Relaxed structures from a DFT study of SiHF2 adsorbed on Si-terminated Mo3Si(110)

They can include metastable forms and reference structures, such as a clean host or a free molecule. Learned potentials proposed many of the starting structures, and made any amorphous part.

A slab (F2HMo48Si25), relaxed in rev-vdW-DF2 with the first 32 atoms held:
76
Lattice="11.9807 0 0 -3.9936 11.2955 0 0 0 22.5" pbc="T T F"
Si 5.99 0 6
Si 9.984 1.412 6
Si 1.997 2.824 6
Si 5.99 4.236 6
Si -1.997 5.648 6
Si 1.997 7.06 6
Si 5.99 8.472 6
Si -1.997 9.884 6
Mo 0.499 0.706 6.865
Mo 3.494 0.706 6.865
Mo -0.499 3.53 6.865
Mo 8.486 3.53 6.865
Mo 4.493 6.354 6.865
Mo 7.488 6.354 6.865
Mo 0.499 9.178 6.865
Mo 3.494 9.178 6.865
Mo 7.987 0.706 7.729
Mo 5.99 2.118 7.729
Mo 3.994 3.53 7.729
Mo 1.997 4.942 7.729
Mo 0 6.354 7.729
Mo -1.997 7.766 7.729
Mo 7.987 9.178 7.729
Mo 5.99 10.589 7.729
Mo 1.498 2.118 8.594
Mo 10.483 2.118 8.594
Mo 6.489 4.942 8.594
Mo 9.485 4.942 8.594
Mo 2.496 7.766 8.594
Mo 5.491 7.766 8.594
Mo -1.498 10.589 8.594
Mo 1.498 10.589 8.594
Si 0.005 0.011 9.429
Si 3.982 1.407 9.438
Si 7.99 2.845 9.443
Si -0.007 4.227 9.441
Si 3.998 5.662 9.441
Si 7.983 7.038 9.446
Si 0.012 8.475 9.439
Si 3.988 9.874 9.428
Mo 9.422 0.624 10.318
Mo 6.548 0.801 10.313
Mo 5.402 3.472 10.323
Mo 2.525 3.634 10.306
Mo 1.453 6.25 10.312
Mo -1.412 6.41 10.325
Mo -2.554 9.083 10.312
Mo 6.552 9.26 10.317
Mo 1.987 0.685 11.141
Mo 2.007 9.201 11.14
Mo -0.01 2.117 11.16
Mo 9.982 3.528 11.177
Mo 7.983 4.937 11.173
Mo 5.99 6.351 11.179
Mo 4.003 7.769 11.155
Mo 0.001 10.59 11.154
Mo 4.44 2.042 12.093
Mo 7.519 2.192 12.114
Mo 8.457 7.7 12.117
Mo -0.435 7.844 12.09
Mo 4.448 10.528 12.102
Mo 7.532 10.649 12.102
Mo 3.516 5.063 12.246
Mo 0.451 4.82 12.268
Si 2.055 2.82 12.625
Si 1.948 7.064 12.632
Si 6.038 0.069 12.683
Si 9.932 1.346 12.69
Si 5.914 4.175 12.72
Si -1.94 5.717 12.708
Si 6.041 8.535 12.689
Si -2.04 9.814 12.682
H 0.567 4.886 14.094
Si 2.252 4.947 14.394
F 2.286 3.694 15.428
F 2.141 6.165 15.463

A slab (F2HMo48Si25), relaxed in rev-vdW-DF2 with the first 32 atoms held:
76
Lattice="11.9807 0 0 -3.9936 11.2955 0 0 0 22.5" pbc="T T F"
Si 5.99 0 6
Si 9.984 1.412 6
Si 1.997 2.824 6
Si 5.99 4.236 6
Si -1.997 5.648 6
Si 1.997 7.06 6
Si 5.99 8.472 6
Si -1.997 9.884 6
Mo 0.499 0.706 6.865
Mo 3.494 0.706 6.865
Mo -0.499 3.53 6.865
Mo 8.486 3.53 6.865
Mo 4.493 6.354 6.865
Mo 7.488 6.354 6.865
Mo 0.499 9.178 6.865
Mo 3.494 9.178 6.865
Mo 7.987 0.706 7.729
Mo 5.99 2.118 7.729
Mo 3.994 3.53 7.729
Mo 1.997 4.942 7.729
Mo 0 6.354 7.729
Mo -1.997 7.766 7.729
Mo 7.987 9.178 7.729
Mo 5.99 10.589 7.729
Mo 1.498 2.118 8.594
Mo 10.483 2.118 8.594
Mo 6.489 4.942 8.594
Mo 9.485 4.942 8.594
Mo 2.496 7.766 8.594
Mo 5.491 7.766 8.594
Mo -1.498 10.589 8.594
Mo 1.498 10.589 8.594
Si 0.002 0.003 9.436
Si 3.981 1.397 9.436
Si 7.987 2.838 9.438
Si -0.01 4.219 9.436
Si 7.975 7.045 9.435
Si 0.014 8.476 9.438
Si 3.984 9.868 9.435
Si 4.001 5.658 9.463
Mo 9.418 0.63 10.312
Mo 6.547 0.79 10.312
Mo 5.399 3.467 10.313
Mo 2.546 3.601 10.292
Mo 1.469 6.247 10.313
Mo -1.438 6.436 10.312
Mo -2.545 9.089 10.312
Mo 6.54 9.249 10.344
Mo 1.99 0.701 11.161
Mo -0.002 2.11 11.161
Mo 9.981 3.525 11.159
Mo 7.992 4.941 11.157
Mo 6.007 6.355 11.169
Mo 3.989 7.782 11.169
Mo 1.994 9.182 11.157
Mo -0.004 10.585 11.159
Mo 4.432 2.035 12.078
Mo 7.537 2.167 12.109
Mo 0.441 4.857 12.078
Mo 8.462 7.713 12.097
Mo -0.469 7.829 12.109
Mo 4.45 10.549 12.097
Mo 7.559 10.689 12.083
Mo 3.602 5.094 12.257
Si 6.032 0.061 12.684
Si 9.94 1.351 12.693
Si 2.062 2.916 12.669
Si 5.967 4.109 12.668
Si -1.953 5.707 12.684
Si 1.885 6.996 12.668
Si 6.064 8.576 12.731
Si -2.04 9.822 12.693
Si 4.701 6.648 13.805
H 3.679 5.203 14.05
F 5.877 6.171 14.823
F 3.86 7.597 14.823

A slab (F2HMo48Si25), relaxed in rev-vdW-DF2 with the first 32 atoms held:
76
Lattice="11.9807 0 0 -3.9936 11.2955 0 0 0 22.5" pbc="T T F"
Si 5.99 0 6
Si 9.984 1.412 6
Si 1.997 2.824 6
Si 5.99 4.236 6
Si -1.997 5.648 6
Si 1.997 7.06 6
Si 5.99 8.472 6
Si -1.997 9.884 6
Mo 0.499 0.706 6.865
Mo 3.494 0.706 6.865
Mo -0.499 3.53 6.865
Mo 8.486 3.53 6.865
Mo 4.493 6.354 6.865
Mo 7.488 6.354 6.865
Mo 0.499 9.178 6.865
Mo 3.494 9.178 6.865
Mo 7.987 0.706 7.729
Mo 5.99 2.118 7.729
Mo 3.994 3.53 7.729
Mo 1.997 4.942 7.729
Mo 0 6.354 7.729
Mo -1.997 7.766 7.729
Mo 7.987 9.178 7.729
Mo 5.99 10.589 7.729
Mo 1.498 2.118 8.594
Mo 10.483 2.118 8.594
Mo 6.489 4.942 8.594
Mo 9.485 4.942 8.594
Mo 2.496 7.766 8.594
Mo 5.491 7.766 8.594
Mo -1.498 10.589 8.594
Mo 1.498 10.589 8.594
Si 0.004 0.013 9.438
Si 3.991 1.392 9.438
Si 7.986 2.822 9.438
Si -0.009 4.223 9.433
Si 4.005 5.656 9.439
Si 7.978 7.047 9.433
Si 0.003 8.476 9.424
Si 3.976 9.874 9.438
Mo 9.412 0.64 10.318
Mo 5.453 3.439 10.318
Mo 2.561 3.612 10.317
Mo 1.437 6.264 10.317
Mo -1.437 6.44 10.318
Mo -2.56 9.09 10.317
Mo 6.546 9.266 10.317
Mo 6.552 0.794 10.361
Mo 1.981 9.139 11.14
Mo -0.031 10.561 11.14
Mo 1.986 0.701 11.159
Mo 0.001 2.125 11.157
Mo 9.988 3.538 11.163
Mo 7.993 4.948 11.163
Mo 5.997 6.357 11.157
Mo 3.993 7.754 11.159
Mo 4.429 2.05 12.07
Mo 0.454 4.877 12.107
Mo 3.54 5 12.111
Mo 8.44 7.701 12.107
Mo -0.453 7.83 12.103
Mo 4.451 10.507 12.07
Mo 7.528 10.652 12.111
Mo 7.602 2.278 12.257
Si 9.967 1.343 12.682
Si 2.041 2.886 12.688
Si 5.932 4.196 12.682
Si -1.951 5.713 12.688
Si 1.952 6.983 12.69
Si 6.034 8.534 12.688
Si -2.054 9.815 12.69
Si 1.969 11.256 12.666
H 7.727 2.465 14.083
Si 6.813 1.158 14.448
F 7.798 0.37 15.443
F 5.742 1.822 15.446

A slab (F2HMo48Si25), relaxed in rev-vdW-DF2 with the first 32 atoms held:
76
Lattice="11.9807 0 0 -3.9936 11.2955 0 0 0 22.5" pbc="T T F"
Si 5.99 0 6
Si 9.984 1.412 6
Si 1.997 2.824 6
Si 5.99 4.236 6
Si -1.997 5.648 6
Si 1.997 7.06 6
Si 5.99 8.472 6
Si -1.997 9.884 6
Mo 0.499 0.706 6.865
Mo 3.494 0.706 6.865
Mo -0.499 3.53 6.865
Mo 8.486 3.53 6.865
Mo 4.493 6.354 6.865
Mo 7.488 6.354 6.865
Mo 0.499 9.178 6.865
Mo 3.494 9.178 6.865
Mo 7.987 0.706 7.729
Mo 5.99 2.118 7.729
Mo 3.994 3.53 7.729
Mo 1.997 4.942 7.729
Mo 0 6.354 7.729
Mo -1.997 7.766 7.729
Mo 7.987 9.178 7.729
Mo 5.99 10.589 7.729
Mo 1.498 2.118 8.594
Mo 10.483 2.118 8.594
Mo 6.489 4.942 8.594
Mo 9.485 4.942 8.594
Mo 2.496 7.766 8.594
Mo 5.491 7.766 8.594
Mo -1.498 10.589 8.594
Mo 1.498 10.589 8.594
Si 0.003 0.02 9.444
Si 3.987 1.404 9.445
Si 7.992 2.837 9.441
Si -0.008 4.217 9.443
Si 4.006 5.651 9.44
Si 7.982 7.05 9.429
Si 0.005 8.484 9.432
Si 3.986 9.874 9.435
Mo 9.403 0.647 10.32
Mo 6.534 0.799 10.298
Mo 5.443 3.427 10.327
Mo 2.571 3.596 10.323
Mo 1.439 6.262 10.311
Mo -1.435 6.439 10.317
Mo -2.556 9.098 10.317
Mo 6.55 9.271 10.315
Mo 6 6.372 11.141
Mo 1.99 9.162 11.142
Mo 1.996 0.708 11.174
Mo -0.008 2.114 11.17
Mo 9.98 3.529 11.176
Mo 7.996 4.946 11.155
Mo 3.995 7.762 11.155
Mo -0.002 10.593 11.164
Mo 0.462 4.886 12.114
Mo 3.555 5.01 12.1
Mo 8.443 7.706 12.104
Mo -0.451 7.832 12.099
Mo 4.447 10.508 12.082
Mo 7.522 10.665 12.112
Mo 4.437 2.016 12.189
Mo 7.509 2.231 12.252
Si 6.067 0.018 12.625
Si 9.904 1.351 12.718
Si 2.037 2.9 12.695
Si 5.953 4.236 12.658
Si -1.951 5.713 12.689
Si 1.956 6.992 12.682
Si 6.039 8.535 12.684
Si -2.046 9.822 12.689
F 4.907 2.023 14.543
Si 6.618 2.169 14.618
F 6.947 0.883 15.556
H 6.76 3.314 15.576

A slab (F2HMo48Si25), relaxed in rev-vdW-DF2 with the first 32 atoms held:
76
Lattice="11.9807 0 0 -3.9936 11.2955 0 0 0 22.5" pbc="T T F"
Si 5.99 0 6
Si 9.984 1.412 6
Si 1.997 2.824 6
Si 5.99 4.236 6
Si -1.997 5.648 6
Si 1.997 7.06 6
Si 5.99 8.472 6
Si -1.997 9.884 6
Mo 0.499 0.706 6.865
Mo 3.494 0.706 6.865
Mo -0.499 3.53 6.865
Mo 8.486 3.53 6.865
Mo 4.493 6.354 6.865
Mo 7.488 6.354 6.865
Mo 0.499 9.178 6.865
Mo 3.494 9.178 6.865
Mo 7.987 0.706 7.729
Mo 5.99 2.118 7.729
Mo 3.994 3.53 7.729
Mo 1.997 4.942 7.729
Mo 0 6.354 7.729
Mo -1.997 7.766 7.729
Mo 7.987 9.178 7.729
Mo 5.99 10.589 7.729
Mo 1.498 2.118 8.594
Mo 10.483 2.118 8.594
Mo 6.489 4.942 8.594
Mo 9.485 4.942 8.594
Mo 2.496 7.766 8.594
Mo 5.491 7.766 8.594
Mo -1.498 10.589 8.594
Mo 1.498 10.589 8.594
Si 0.002 0.018 9.444
Si 3.982 1.401 9.435
Si 7.989 2.832 9.444
Si -0.005 4.23 9.427
Si 4.005 5.657 9.44
Si 7.982 7.044 9.434
Si 0.009 8.482 9.428
Si 3.995 9.888 9.445
Mo 6.534 0.791 10.307
Mo 5.451 3.439 10.319
Mo 2.555 3.618 10.317
Mo 1.44 6.269 10.318
Mo -1.434 6.442 10.318
Mo -2.553 9.088 10.315
Mo 6.555 9.255 10.306
Mo 9.413 0.664 10.373
Mo 0.025 2.148 11.147
Mo 10.002 3.557 11.137
Mo 1.995 0.702 11.155
Mo 7.998 4.948 11.161
Mo 5.994 6.358 11.16
Mo 3.994 7.758 11.157
Mo 1.989 9.168 11.154
Mo -0.004 10.579 11.154
Mo 4.397 10.469 12.048
Mo 4.429 2.03 12.075
Mo 0.456 4.88 12.112
Mo 3.537 5 12.114
Mo 8.444 7.701 12.109
Mo -0.451 7.83 12.102
Mo 7.547 10.627 12.086
Mo 7.545 2.234 12.2
Si 6.033 0.071 12.676
Si 10.082 1.365 12.741
Si 2.05 2.887 12.689
Si 5.928 4.184 12.68
Si -1.951 5.71 12.689
Si 1.952 6.991 12.688
Si 6.035 8.539 12.687
Si -2.04 9.815 12.688
H 7.292 2.378 14.033
Si 8.786 1.96 14.515
F 9.182 3.259 15.37
F 8.434 0.84 15.606
